Relaxed structures: F-43m AlAs(100) on Fm-3m CaS(100)

10 cells of AlAs(100) on 10 of CaS(100), with [02-1] along [01-2]; the film is strained by +0.3% and +0.3% in the plane and −0.3% along its normal. The learned potential PET-MAD placed the film on the substrate, for up to three pairs of terminations. DFT then relaxed up to 6 Å on each side of the interface, with the rest of the substrate held and the rest of the film rigid, and the same atoms of each slab alone.

The interface (70 Al, 70 As, 70 Ca and 70 S atoms), relaxed in r2SCAN+rVV10:
280
Lattice="4.0193 12.0579 0 -12.0579 4.0193 0 0 0 50.4" pbc="T T F"
S -6.026 2.008 6.617
S -2.006 2.008 6.617
S -10.045 6.027 6.617
S -6.026 6.027 6.617
S -2.006 6.027 6.617
S -10.045 10.046 6.617
S -6.026 10.046 6.617
S -2.006 10.046 6.617
S 2.013 10.046 6.617
S -6.026 14.066 6.617
Ca -8.035 4.017 6.698
Ca -4.016 4.017 6.698
Ca 0.003 4.017 6.698
Ca -8.035 8.036 6.698
Ca -4.016 8.036 6.698
Ca 0.003 8.036 6.698
Ca -8.035 12.055 6.698
Ca -4.016 12.055 6.698
Ca 0.003 12.055 6.698
Ca -8.035 16.074 6.698
S 0 -0.001 9.491
Ca -6.027 2.009 9.457
Ca -2.007 2.009 9.457
S -8.038 4.019 9.491
S -4.019 4.019 9.491
S 0.001 4.019 9.491
Ca -10.046 6.028 9.457
Ca -6.027 6.028 9.457
Ca -2.007 6.028 9.457
S -8.038 8.038 9.491
S -4.019 8.038 9.491
S 0.001 8.038 9.491
Ca -10.046 10.047 9.457
Ca -6.027 10.047 9.457
Ca -2.007 10.047 9.457
Ca 2.012 10.047 9.457
S -8.038 12.057 9.491
S -4.019 12.057 9.491
S 0.001 12.057 9.491
Ca -6.027 14.067 9.457
Ca 0 0 12.314
S -6.029 2.01 12.314
S -2.01 2.01 12.314
Ca -8.039 4.019 12.314
Ca -4.019 4.019 12.314
Ca 0 4.019 12.314
S -10.048 6.029 12.314
S -6.029 6.029 12.314
S -2.01 6.029 12.314
S 2.01 6.029 12.314
Ca -8.039 8.039 12.314
Ca -4.019 8.039 12.314
Ca 0 8.039 12.314
S -6.029 10.048 12.314
S -2.01 10.048 12.314
S 2.01 10.048 12.314
Ca -8.039 12.058 12.314
Ca -4.019 12.058 12.314
Ca 0 12.058 12.314
S -6.029 14.067 12.314
S 0 0 15.156
Ca -6.029 2.01 15.156
Ca -2.01 2.01 15.156
S -8.039 4.019 15.156
S -4.019 4.019 15.156
S 0 4.019 15.156
Ca -10.048 6.029 15.156
Ca -6.029 6.029 15.156
Ca -2.01 6.029 15.156
Ca 2.01 6.029 15.156
S -8.039 8.039 15.156
S -4.019 8.039 15.156
S 0 8.039 15.156
Ca -6.029 10.048 15.156
Ca -2.01 10.048 15.156
Ca 2.01 10.048 15.156
S -8.039 12.058 15.156
S -4.019 12.058 15.156
S 0 12.058 15.156
Ca -6.029 14.067 15.156
Ca 0 0 17.998
S -6.029 2.01 17.998
S -2.01 2.01 17.998
Ca -8.039 4.019 17.998
Ca -4.019 4.019 17.998
Ca 0 4.019 17.998
S -10.048 6.029 17.998
S -6.029 6.029 17.998
S -2.01 6.029 17.998
S 2.01 6.029 17.998
Ca -8.039 8.039 17.998
Ca -4.019 8.039 17.998
Ca 0 8.039 17.998
S -6.029 10.048 17.998
S -2.01 10.048 17.998
S 2.01 10.048 17.998
Ca -8.039 12.058 17.998
Ca -4.019 12.058 17.998
Ca 0 12.058 17.998
S -6.029 14.067 17.998
Ca 2.01 6.045 20.748
Ca -6.024 10.048 20.744
S -0.022 4.024 20.751
Ca -10.067 6.029 20.794
Ca -6.055 6.023 20.825
Ca -2.014 6.031 20.825
S -8.033 8.017 20.774
S -4.034 8.01 20.815
S -3.966 12.042 20.831
S -8.048 12.097 20.782
Ca -6.004 14.071 20.822
Ca -2.025 2.026 20.873
S -8.007 4.021 20.902
S 0.016 8.087 20.886
Ca -2.002 10.028 20.874
Ca 2.013 10.071 20.852
S 3.984 12.059 20.866
Ca -1.998 14.045 20.884
S -4.064 4.016 20.965
S 0.009 12.043 21.037
S -6.044 10.016 23.404
S -9.983 10.08 23.437
Ca 0.09 4.175 23.547
S -10.134 6.112 23.502
S -1.98 6.051 23.537
S -5.987 14.024 23.549
Ca -4.134 7.963 23.636
Ca -8.143 8.141 23.565
Ca -7.935 11.936 23.567
Ca -11.89 4.004 23.738
Ca -4.149 11.97 23.7
S -1.932 2.161 23.789
Ca -8.262 4.148 23.825
Ca 0.122 7.892 23.783
S -1.996 13.963 23.817
Ca -4.031 4.191 23.948
S -6.178 6.106 23.916
S -2.127 9.853 23.862
S 2.135 10.055 23.933
Ca 0.088 11.953 24.289
Al -1.36 2.545 26.005
Al -2.226 8.929 26.047
Al -2.493 14.031 26.043
Al 2.986 9.646 26.106
Al -6.73 6.868 26.157
As 0.085 4.36 26.553
As -3.342 6.868 26.619
As 2.264 7.464 26.647
As -6.252 9.178 26.642
As -8.739 5.67 26.659
As -4.024 12.335 26.692
As -7.256 15.092 26.683
As -5.321 3.837 26.843
As -0.519 10.265 26.891
As 1.387 12.906 26.957
Al -1.575 5.601 27.997
Al -10.351 7.098 28.021
Al -8.015 10.334 28.039
Al -5.667 13.661 28.057
Al -2.359 11.291 28.24
Al -3.969 2.388 28.321
Al -7.156 4.744 28.288
Al -4.79 8.044 28.253
Al 0.887 8.772 28.269
Al 3.231 12.002 28.322
As -0.391 7.138 29.55
As -9.222 8.753 29.499
As -6.812 11.984 29.482
As 0.475 1.599 29.589
As -8.439 3.118 29.584
As -2.712 4.047 29.582
As -3.558 9.646 29.629
As -5.961 6.391 29.667
As 2.064 10.368 29.708
As -1.185 12.855 29.693
Al -1.144 2.783 31.001
Al -10.007 4.378 31.005
Al -4.356 5.171 31.026
Al 1.257 5.955 30.967
Al -7.617 7.604 30.996
Al -1.958 8.384 31.002
Al -5.212 10.835 30.989
Al 0.442 11.607 31.042
Al -8.352 13.175 31.014
Al -2.816 14.038 31.045
As -2.368 1.158 32.421
As -5.584 3.57 32.421
As 0.043 4.374 32.421
As -8.799 5.981 32.421
As -3.172 6.785 32.421
As 2.455 7.589 32.421
As -6.388 9.197 32.421
As -0.761 10.001 32.421
As -3.976 12.412 32.421
As -7.192 14.824 32.421
Al -3.976 2.364 33.833
Al -7.192 4.776 33.833
Al -1.565 5.579 33.833
Al -10.407 7.187 33.833
Al -4.78 7.991 33.833
Al 0.847 8.795 33.833
Al -7.995 10.403 33.833
Al -2.369 11.206 33.833
Al 3.259 12.01 33.833
Al -5.584 13.618 33.833
As 0.445 1.56 35.246
As -8.397 3.168 35.246
As -2.77 3.972 35.246
As -5.986 6.383 35.246
As -0.359 7.187 35.246
As -9.201 8.795 35.246
As -3.574 9.599 35.246
As 2.053 10.403 35.246
As -6.79 12.01 35.246
As -1.163 12.814 35.246
Al -1.163 2.766 36.658
Al -10.005 4.374 36.658
Al -4.378 5.177 36.658
Al 1.249 5.981 36.658
Al -7.594 7.589 36.658
Al -1.967 8.393 36.658
Al -5.182 10.804 36.658
Al 0.445 11.608 36.658
Al -8.397 13.216 36.658
Al -2.77 14.02 36.658
As -2.368 1.158 38.071
As -5.584 3.57 38.071
As 0.043 4.374 38.071
As -8.799 5.981 38.071
As -3.172 6.785 38.071
As 2.455 7.589 38.071
As -6.388 9.197 38.071
As -0.761 10.001 38.071
As -3.976 12.412 38.071
As -7.192 14.824 38.071
Al -3.976 2.364 39.483
Al -7.192 4.776 39.483
Al -1.565 5.579 39.483
Al -10.407 7.187 39.483
Al -4.78 7.991 39.483
Al 0.847 8.795 39.483
Al -7.995 10.403 39.483
Al -2.369 11.206 39.483
Al 3.259 12.01 39.483
Al -5.584 13.618 39.483
As 0.452 1.574 40.889
As -8.406 3.155 40.887
As -2.779 3.959 40.887
As -5.979 6.397 40.889
As -0.352 7.201 40.889
As -9.21 8.782 40.887
As -3.583 9.586 40.887
As 2.044 10.39 40.887
As -6.783 12.024 40.889
As -1.156 12.828 40.889
Al -1.166 2.767 42.337
Al -10.006 4.372 42.332
Al -4.379 5.175 42.332
Al 1.248 5.979 42.332
Al -7.597 7.59 42.337
Al -1.97 8.394 42.337
Al -5.183 10.802 42.332
Al 0.444 11.606 42.332
Al -8.401 13.217 42.337
Al -2.774 14.021 42.337
Al -3.989 2.358 43.62
Al -10.419 7.181 43.62
Al -4.792 7.985 43.62
Al 0.835 8.789 43.62
Al -5.596 13.612 43.62
As -2.154 0.993 43.798
As -5.81 3.74 43.801
As -0.183 4.544 43.801
As -8.585 5.816 43.798
As -2.958 6.62 43.798
As -6.614 9.367 43.801
As -0.987 10.171 43.801
As -9.389 11.443 43.798
As -3.762 12.247 43.798
As -7.418 14.994 43.801

The strained slab of F-43m AlAs(100) alone (70 Al and 70 As atoms), relaxed in r2SCAN+rVV10:
140
Lattice="4.0193 12.0579 0 -12.0579 4.0193 0 0 0 30.24" pbc="T T F"
As -2.537 0.935 6.545
As -5.418 3.791 6.545
As 0.209 4.596 6.544
As -8.967 5.758 6.547
As -3.34 6.561 6.545
As 2.286 7.366 6.546
As -6.222 9.419 6.546
As -0.595 10.223 6.544
As -4.144 12.188 6.547
As -7.027 15.046 6.546
Al -1.165 2.766 6.643
Al -7.595 7.588 6.645
Al -1.968 8.392 6.641
Al -8.4 13.216 6.645
Al -2.772 14.019 6.647
Al -3.976 2.365 8.035
Al -7.191 4.776 8.035
Al -1.564 5.58 8.034
Al -10.408 7.189 8.034
Al -4.779 7.991 8.035
Al 0.846 8.796 8.035
Al -7.996 10.403 8.035
Al -2.368 11.206 8.034
Al 3.258 12.011 8.034
Al -5.584 13.619 8.034
As 0.437 1.567 9.475
As -8.389 3.162 9.476
As -2.761 3.966 9.476
As -5.994 6.39 9.476
As -0.367 7.194 9.476
As -9.193 8.789 9.476
As -3.566 9.593 9.476
As 2.061 10.397 9.476
As -6.798 12.017 9.476
As -1.171 12.821 9.476
Al -1.163 2.766 10.892
Al -10.005 4.373 10.879
Al -4.378 5.177 10.88
Al 1.249 5.981 10.88
Al -7.594 7.589 10.893
Al -1.967 8.392 10.892
Al -5.182 10.804 10.88
Al 0.445 11.608 10.88
Al -8.398 13.216 10.892
Al -2.77 14.02 10.893
As -2.368 1.157 12.296
As -5.583 3.569 12.296
As 0.044 4.373 12.296
As -8.799 5.98 12.296
As -3.172 6.784 12.296
As 2.455 7.588 12.296
As -6.387 9.196 12.296
As -0.76 10 12.296
As -3.976 12.411 12.296
As -7.191 14.823 12.296
Al -3.976 2.363 13.708
Al -7.191 4.775 13.708
Al -1.564 5.578 13.708
Al -10.407 7.186 13.708
Al -4.78 7.99 13.708
Al 0.848 8.794 13.708
Al -7.995 10.402 13.708
Al -2.368 11.205 13.708
Al 3.259 12.009 13.708
Al -5.583 13.617 13.708
As 0.446 1.559 15.121
As -8.397 3.167 15.121
As -2.77 3.971 15.121
As -5.985 6.382 15.121
As -0.358 7.186 15.121
As -9.201 8.794 15.121
As -3.574 9.598 15.121
As 2.053 10.402 15.121
As -6.789 12.009 15.121
As -1.162 12.813 15.121
Al -1.162 2.765 16.533
Al -10.005 4.373 16.533
Al -4.378 5.176 16.533
Al 1.249 5.98 16.533
Al -7.593 7.588 16.533
Al -1.966 8.392 16.533
Al -5.181 10.803 16.533
Al 0.446 11.607 16.533
Al -8.397 13.215 16.533
Al -2.77 14.019 16.533
As -2.368 1.157 17.946
As -5.583 3.569 17.946
As 0.044 4.373 17.946
As -8.799 5.98 17.946
As -3.172 6.784 17.946
As 2.455 7.588 17.946
As -6.387 9.196 17.946
As -0.76 10 17.946
As -3.976 12.411 17.946
As -7.191 14.823 17.946
Al -3.976 2.363 19.358
Al -7.191 4.775 19.358
Al -1.564 5.578 19.358
Al -10.407 7.186 19.358
Al -4.78 7.99 19.358
Al 0.848 8.794 19.358
Al -7.995 10.402 19.358
Al -2.368 11.205 19.358
Al 3.259 12.009 19.358
Al -5.583 13.617 19.358
As 0.452 1.573 20.764
As -8.406 3.154 20.761
As -2.779 3.958 20.761
As -5.979 6.396 20.764
As -0.352 7.2 20.764
As -9.209 8.781 20.761
As -3.582 9.585 20.761
As 2.045 10.389 20.761
As -6.782 12.023 20.764
As -1.155 12.827 20.764
Al -1.165 2.766 22.211
Al -10.006 4.37 22.207
Al -4.379 5.174 22.207
Al 1.248 5.978 22.207
Al -7.596 7.589 22.211
Al -1.969 8.393 22.211
Al -5.183 10.801 22.207
Al 0.444 11.605 22.207
Al -8.4 13.216 22.211
Al -2.773 14.02 22.211
Al -3.988 2.357 23.494
Al -10.419 7.18 23.494
Al -4.792 7.984 23.494
Al 0.835 8.788 23.494
Al -5.596 13.611 23.494
As -2.154 0.992 23.673
As -5.81 3.739 23.676
As -0.183 4.543 23.676
As -8.584 5.815 23.673
As -2.957 6.619 23.673
As -6.614 9.366 23.676
As -0.987 10.17 23.676
As -9.388 11.442 23.673
As -3.761 12.246 23.673
As -7.418 14.993 23.676

The interface (70 Al, 70 As, 70 Ca and 70 S atoms), relaxed in r2SCAN+rVV10:
280
Lattice="4.0193 12.0579 0 -12.0579 4.0193 0 0 0 53.76" pbc="T T F"
S -6.026 2.008 6.688
S -2.006 2.008 6.688
S -10.045 6.027 6.688
S -6.026 6.027 6.688
S -2.006 6.027 6.688
S -10.045 10.046 6.688
S -6.026 10.046 6.688
S -2.006 10.046 6.688
S 2.013 10.046 6.688
S -6.026 14.066 6.688
Ca -8.035 4.017 6.769
Ca -4.016 4.017 6.769
Ca 0.003 4.017 6.769
Ca -8.035 8.036 6.769
Ca -4.016 8.036 6.769
Ca 0.003 8.036 6.769
Ca -8.035 12.055 6.769
Ca -4.016 12.055 6.769
Ca 0.003 12.055 6.769
Ca -8.035 16.074 6.769
Ca -6.027 2.009 9.528
Ca -2.007 2.009 9.528
Ca -10.046 6.028 9.528
Ca -6.027 6.028 9.528
Ca -2.007 6.028 9.528
Ca -10.046 10.047 9.528
Ca -6.027 10.047 9.528
Ca -2.007 10.047 9.528
Ca 2.012 10.047 9.528
Ca -6.027 14.067 9.528
S 0 -0.001 9.563
S -8.038 4.019 9.563
S -4.019 4.019 9.563
S 0.001 4.019 9.563
S -8.038 8.038 9.563
S -4.019 8.038 9.563
S 0.001 8.038 9.563
S -8.038 12.057 9.563
S -4.019 12.057 9.563
S 0.001 12.057 9.563
Ca 0 0 12.385
S -6.029 2.01 12.385
S -2.01 2.01 12.385
Ca -8.039 4.019 12.385
Ca -4.019 4.019 12.385
Ca 0 4.019 12.385
S -10.048 6.029 12.385
S -6.029 6.029 12.385
S -2.01 6.029 12.385
S 2.01 6.029 12.385
Ca -8.039 8.039 12.385
Ca -4.019 8.039 12.385
Ca 0 8.039 12.385
S -6.029 10.048 12.385
S -2.01 10.048 12.385
S 2.01 10.048 12.385
Ca -8.039 12.058 12.385
Ca -4.019 12.058 12.385
Ca 0 12.058 12.385
S -6.029 14.067 12.385
S 0 0 15.228
Ca -6.029 2.01 15.228
Ca -2.01 2.01 15.228
S -8.039 4.019 15.228
S -4.019 4.019 15.228
S 0 4.019 15.228
Ca -10.048 6.029 15.228
Ca -6.029 6.029 15.228
Ca -2.01 6.029 15.228
Ca 2.01 6.029 15.228
S -8.039 8.039 15.228
S -4.019 8.039 15.228
S 0 8.039 15.228
Ca -6.029 10.048 15.228
Ca -2.01 10.048 15.228
Ca 2.01 10.048 15.228
S -8.039 12.058 15.228
S -4.019 12.058 15.228
S 0 12.058 15.228
Ca -6.029 14.067 15.228
Ca 0 0 18.07
S -6.029 2.01 18.07
S -2.01 2.01 18.07
Ca -8.039 4.019 18.07
Ca -4.019 4.019 18.07
Ca 0 4.019 18.07
S -10.048 6.029 18.07
S -6.029 6.029 18.07
S -2.01 6.029 18.07
S 2.01 6.029 18.07
Ca -8.039 8.039 18.07
Ca -4.019 8.039 18.07
Ca 0 8.039 18.07
S -6.029 10.048 18.07
S -2.01 10.048 18.07
S 2.01 10.048 18.07
Ca -8.039 12.058 18.07
Ca -4.019 12.058 18.07
Ca 0 12.058 18.07
S -6.029 14.067 18.07
Ca -2.006 2.004 20.924
S -8.035 4.029 20.914
S -4.025 4.034 20.901
S -0.001 4.02 20.911
Ca -10.053 6.026 20.925
Ca -6.041 6.03 20.874
Ca -1.995 6.034 20.892
Ca 2.008 6.038 20.933
S -8.033 8.038 20.91
S -4.024 8.027 20.901
S 0.001 8.039 20.922
Ca -6.031 10.059 20.917
Ca -2.001 10.052 20.921
S -8.037 12.065 20.923
S -4.02 12.059 20.913
S 0.001 12.061 20.917
S 4.017 12.057 20.928
Ca -6.03 14.073 20.944
Ca -2.016 14.064 20.912
Ca 2.008 10.05 20.951
S -6.042 2.041 23.727
Ca -8.062 4.016 23.733
Ca -4.012 3.98 23.671
Ca 0.015 4 23.716
S -2.035 6.018 23.727
Ca -8.064 8.089 23.706
Ca -3.998 8.076 23.674
S -6.006 10.026 23.743
S -2.007 10.032 23.741
Ca -4.012 12.056 23.731
Ca -0.006 12.07 23.739
S -2.03 2.033 23.755
S -10.021 6.046 23.752
S -6.019 6.042 23.756
S 2 6.023 23.767
Ca 0.016 8.042 23.77
S 1.997 10.052 23.828
Ca -8.026 12.08 23.75
Ca 4.005 12.051 23.774
S -6.009 14.08 23.8
As -6.505 5.801 26.499
As -1.078 6.469 26.565
As -1.783 12.211 26.629
As 0.149 1.36 26.66
As -7.531 11.071 26.698
Al -1.286 1.916 28.396
Al -10.938 4.206 28.415
Al -5.406 5.036 28.432
Al 0.211 5.774 28.406
Al -7.595 6.671 28.418
Al -2.057 7.459 28.432
Al -6.103 10.548 28.426
Al -0.581 11.357 28.422
Al -8.515 12.303 28.413
Al -2.845 13.189 28.43
As -6.093 3.044 29.717
As -0.517 3.827 29.724
As -9.308 5.455 29.723
As -3.721 6.242 29.742
As 1.887 7.038 29.708
As -6.892 8.638 29.728
As -1.313 9.423 29.715
As -4.514 11.906 29.705
As 1.105 12.643 29.676
As -7.723 14.283 29.657
Al -4.491 1.823 31.134
Al -7.731 4.217 31.146
Al -10.937 6.659 31.135
Al -8.546 9.834 31.119
Al -2.929 10.645 31.134
Al 2.706 11.433 31.123
Al -6.118 13.107 31.143
Al -2.129 5.007 31.155
Al -5.298 7.461 31.172
Al 0.311 8.253 31.157
As -0.097 1.005 32.534
As -7.332 11.464 32.533
As -1.701 12.264 32.537
As -3.315 3.412 32.573
As -6.521 5.834 32.558
As -0.907 6.632 32.554
As -9.739 8.25 32.56
As -4.107 9.062 32.577
As 1.515 9.854 32.563
As -4.915 14.685 32.567
Al -1.702 2.218 33.966
Al -10.544 3.826 33.966
Al -4.917 4.63 33.966
Al 0.71 5.434 33.966
Al -8.133 7.041 33.966
Al -2.506 7.845 33.966
Al -5.721 10.257 33.966
Al -0.094 11.06 33.966
Al -8.937 12.668 33.966
Al -3.31 13.472 33.966
As -6.123 3.022 35.379
As -0.496 3.826 35.379
As -9.339 5.433 35.379
As -3.712 6.237 35.379
As 1.915 7.041 35.379
As -6.927 8.649 35.379
As -1.3 9.453 35.379
As -4.515 11.864 35.379
As 1.112 12.668 35.379
As -7.731 14.276 35.379
Al -4.515 1.816 36.791
Al -7.731 4.228 36.791
Al -2.104 5.031 36.791
Al -10.946 6.639 36.791
Al -5.319 7.443 36.791
Al 0.308 8.247 36.791
Al -8.535 9.855 36.791
Al -2.908 10.659 36.791
Al 2.719 11.462 36.791
Al -6.123 13.07 36.791
As -0.094 1.012 38.204
As -3.31 3.424 38.204
As -6.525 5.835 38.204
As -0.898 6.639 38.204
As -9.741 8.247 38.204
As -4.114 9.051 38.204
As 1.514 9.855 38.204
As -7.329 11.462 38.204
As -1.702 12.266 38.204
As -4.917 14.678 38.204
Al -1.702 2.218 39.616
Al -10.544 3.826 39.616
Al -4.917 4.63 39.616
Al 0.71 5.434 39.616
Al -8.133 7.041 39.616
Al -2.506 7.845 39.616
Al -5.721 10.257 39.616
Al -0.094 11.06 39.616
Al -8.937 12.668 39.616
Al -3.31 13.472 39.616
As -6.123 3.022 41.029
As -0.496 3.826 41.029
As -9.339 5.433 41.029
As -3.712 6.237 41.029
As 1.915 7.041 41.029
As -6.927 8.649 41.029
As -1.3 9.453 41.029
As -4.515 11.864 41.029
As 1.112 12.668 41.029
As -7.731 14.276 41.029
Al -4.533 1.831 42.438
Al -7.711 4.215 42.43
Al -2.084 5.019 42.43
Al -10.964 6.654 42.438
Al -5.337 7.458 42.438
Al 0.29 8.262 42.438
Al -8.515 9.842 42.43
Al -2.888 10.646 42.43
Al 2.739 11.45 42.43
Al -6.141 13.085 42.438
As -0.095 1.007 43.856
As -3.304 3.429 43.858
As -6.525 5.83 43.856
As -0.898 6.634 43.856
As -9.735 8.252 43.858
As -4.108 9.056 43.858
As 1.519 9.86 43.858
As -7.329 11.457 43.856
As -1.702 12.261 43.856
As -4.912 14.683 43.858
Al -2.013 1.798 45.165
Al -10.222 4.25 45.168
Al -4.595 5.054 45.168
Al 1.032 5.858 45.168
Al -8.444 6.621 45.165
Al -2.817 7.425 45.165
Al -5.399 10.681 45.168
Al 0.228 11.485 45.168
Al -9.248 12.248 45.165
Al -3.621 13.052 45.165
As -9.385 5.476 46.957
As -3.758 6.28 46.957
As 1.869 7.084 46.957
As -4.561 11.907 46.957
As 1.066 12.711 46.957

The strained slab of F-43m AlAs(100) alone (70 Al and 70 As atoms), relaxed in r2SCAN+rVV10:
140
Lattice="4.0193 12.0579 0 -12.0579 4.0193 0 0 0 33.6" pbc="T T F"
As -0.102 1.012 6.629
As -6.532 5.834 6.63
As -0.905 6.639 6.63
As -7.334 11.463 6.631
As -1.709 12.264 6.629
Al -1.273 1.9 8.403
Al -10.979 4.154 8.402
Al -5.351 4.957 8.403
Al 0.276 5.762 8.403
Al -7.704 6.722 8.403
Al -2.077 7.527 8.403
Al -6.154 10.585 8.404
Al -0.527 11.388 8.402
Al -8.507 12.35 8.404
Al -2.88 13.153 8.403
As -6.124 3.026 9.722
As -0.497 3.83 9.722
As -9.341 5.438 9.722
As -3.714 6.242 9.721
As 1.914 7.046 9.722
As -6.928 8.653 9.722
As -1.3 9.457 9.722
As -4.517 11.869 9.722
As 1.109 12.672 9.721
As -7.731 14.281 9.722
Al -4.502 1.839 11.154
Al -7.746 4.214 11.153
Al -2.119 5.017 11.153
Al -10.933 6.663 11.154
Al -5.306 7.466 11.154
Al 0.321 8.27 11.154
Al -8.55 9.84 11.153
Al -2.922 10.644 11.153
Al 2.704 11.448 11.153
Al -6.11 13.093 11.154
As -0.093 1.015 12.553
As -3.308 3.427 12.578
As -6.524 5.839 12.554
As -0.897 6.642 12.554
As -9.739 8.25 12.578
As -4.112 9.054 12.578
As 1.515 9.858 12.578
As -7.328 11.465 12.554
As -1.701 12.269 12.553
As -4.916 14.681 12.577
Al -1.7 2.221 13.974
Al -10.543 3.829 13.974
Al -4.916 4.633 13.974
Al 0.711 5.437 13.974
Al -8.131 7.044 13.974
Al -2.504 7.848 13.974
Al -5.72 10.26 13.974
Al -0.093 11.064 13.974
Al -8.935 12.671 13.974
Al -3.308 13.475 13.974
As -6.122 3.025 15.387
As -0.495 3.829 15.387
As -9.337 5.437 15.387
As -3.71 6.241 15.387
As 1.917 7.044 15.387
As -6.926 8.652 15.387
As -1.299 9.456 15.387
As -4.514 11.868 15.387
As 1.113 12.671 15.387
As -7.729 14.279 15.387
Al -4.514 1.819 16.799
Al -7.729 4.231 16.799
Al -2.102 5.035 16.799
Al -10.945 6.643 16.799
Al -5.318 7.446 16.799
Al 0.309 8.25 16.799
Al -8.533 9.858 16.799
Al -2.906 10.662 16.799
Al 2.721 11.466 16.799
Al -6.122 13.073 16.799
As -0.093 1.016 18.212
As -3.308 3.427 18.212
As -6.524 5.839 18.212
As -0.897 6.643 18.212
As -9.739 8.25 18.212
As -4.112 9.054 18.212
As 1.515 9.858 18.212
As -7.327 11.466 18.212
As -1.7 12.27 18.212
As -4.916 14.681 18.212
Al -1.7 2.221 19.624
Al -10.543 3.829 19.624
Al -4.916 4.633 19.624
Al 0.711 5.437 19.624
Al -8.131 7.044 19.624
Al -2.504 7.848 19.624
Al -5.72 10.26 19.624
Al -0.093 11.064 19.624
Al -8.935 12.671 19.624
Al -3.308 13.475 19.624
As -6.122 3.025 21.037
As -0.495 3.829 21.037
As -9.337 5.437 21.037
As -3.71 6.241 21.037
As 1.917 7.044 21.037
As -6.926 8.652 21.037
As -1.299 9.456 21.037
As -4.514 11.868 21.037
As 1.113 12.671 21.037
As -7.729 14.279 21.037
Al -4.531 1.834 22.447
Al -7.71 4.218 22.438
Al -2.083 5.022 22.438
Al -10.962 6.658 22.447
Al -5.335 7.461 22.447
Al 0.292 8.265 22.447
Al -8.514 9.845 22.438
Al -2.887 10.649 22.438
Al 2.74 11.453 22.438
Al -6.139 13.088 22.447
As -0.093 1.01 23.864
As -3.303 3.432 23.866
As -6.524 5.833 23.864
As -0.897 6.637 23.864
As -9.734 8.255 23.866
As -4.107 9.059 23.866
As 1.52 9.863 23.866
As -7.328 11.46 23.864
As -1.701 12.264 23.864
As -4.911 14.686 23.866
Al -2.012 1.801 25.173
Al -10.22 4.253 25.176
Al -4.593 5.057 25.176
Al 1.034 5.861 25.176
Al -8.443 6.624 25.173
Al -2.816 7.428 25.173
Al -5.397 10.684 25.176
Al 0.23 11.488 25.176
Al -9.246 12.251 25.173
Al -3.619 13.055 25.173
As -9.383 5.48 26.965
As -3.756 6.283 26.965
As 1.871 7.087 26.965
As -4.56 11.91 26.965
As 1.067 12.714 26.965
